Relaxed structures: In0.5625Al0.0625Ga0.375As/In0.25Al0.75As on InP(001)

Each layer is strained to the substrate's lattice, and an alloy is one quasirandom cell.

A superlattice of the two layers (Al19As48Ga7In22), relaxed in r2SCAN:
96
Lattice="8.3226 0 0 0 8.3226 0 0 0 34.6435" pbc="T T T"
In 8.268 4.142 0.736
In 4.218 0.021 0.8
In 8.261 0.023 0.788
Al 4.218 4.138 0.784
As 2.168 4.154 2.116
As 6.156 4.073 2.283
As 2.073 8.319 2.283
As 6.244 0.097 2.448
In 2.09 2.137 3.769
Ga 6.232 2.145 3.797
In 2.093 6.174 3.771
In 6.232 6.188 3.826
As 4.261 2.18 5.248
As 8.224 2.189 5.231
As 0.015 6.134 5.354
As 4.147 6.138 5.374
In 4.192 0.036 6.746
In 8.288 0.036 6.748
Ga 4.192 4.12 6.749
Ga 8.292 4.123 6.743
As 2.08 4.054 8.061
As 6.243 4.156 8.163
As 2.088 0.103 8.253
As 6.231 8.317 8.352
Ga 2.093 2.135 9.588
Ga 6.232 2.126 9.6
In 2.099 6.186 9.609
Ga 6.232 6.188 9.615
As 0.004 2.113 10.91
As 4.159 2.194 10.972
As 8.219 6.225 11.027
As 4.273 6.136 11.092
In 4.191 0.043 12.492
In 8.285 0.048 12.509
Al 4.192 4.125 12.492
In 8.291 4.126 12.555
As 2.206 4.16 13.914
As 6.112 4.044 14.01
As 2.083 8.321 14.021
As 6.231 0.123 14.118
In 2.125 2.116 15.535
Ga 6.192 2.122 15.532
In 2.133 6.204 15.538
In 6.197 6.211 15.484
As 8.212 2.207 16.921
As 8.301 6.122 17.007
As 4.271 2.085 17.068
As 4.194 6.244 17.153
Al 4.22 0.021 18.443
In 8.259 0.026 18.377
Al 4.213 4.145 18.446
Al 8.264 4.142 18.424
As 2.163 0.025 19.741
As 2.072 4.134 19.672
As 6.244 4.149 19.888
As 6.157 0.014 19.958
In 2.089 6.224 21.243
In 2.089 2.097 21.298
Al 6.23 2.094 21.306
Al 6.231 6.23 21.258
As 4.266 6.234 22.717
As 8.217 6.243 22.699
As 4.256 2.087 22.774
As 8.226 2.079 22.755
Al 4.202 4.181 24.071
Al 8.276 4.181 24.067
Al 4.204 8.301 24.076
Al 8.278 8.302 24.072
As 2.085 4.26 25.335
As 2.078 8.224 25.357
As 6.231 4.164 25.467
As 6.243 8.32 25.488
In 2.097 2.091 26.818
Al 6.23 2.092 26.823
Al 2.094 6.229 26.807
Al 6.232 6.23 26.82
As 8.315 6.153 28.135
As 8.216 2.166 28.234
As 4.174 6.242 28.198
As 4.273 2.078 28.296
Al 4.204 4.184 29.595
Al 8.275 4.186 29.608
Al 4.208 8.298 29.602
In 8.266 8.293 29.656
As 2.084 4.176 30.849
As 6.232 4.187 31.041
As 2.2 8.308 30.97
As 6.106 8.302 31.163
In 2.125 2.117 32.446
Al 6.202 2.112 32.439
In 2.131 6.205 32.498
Al 6.203 6.212 32.484
As 8.221 2.068 33.81
As 8.215 6.257 33.863
As 4.271 2.188 33.951
As 4.287 6.135 34.009
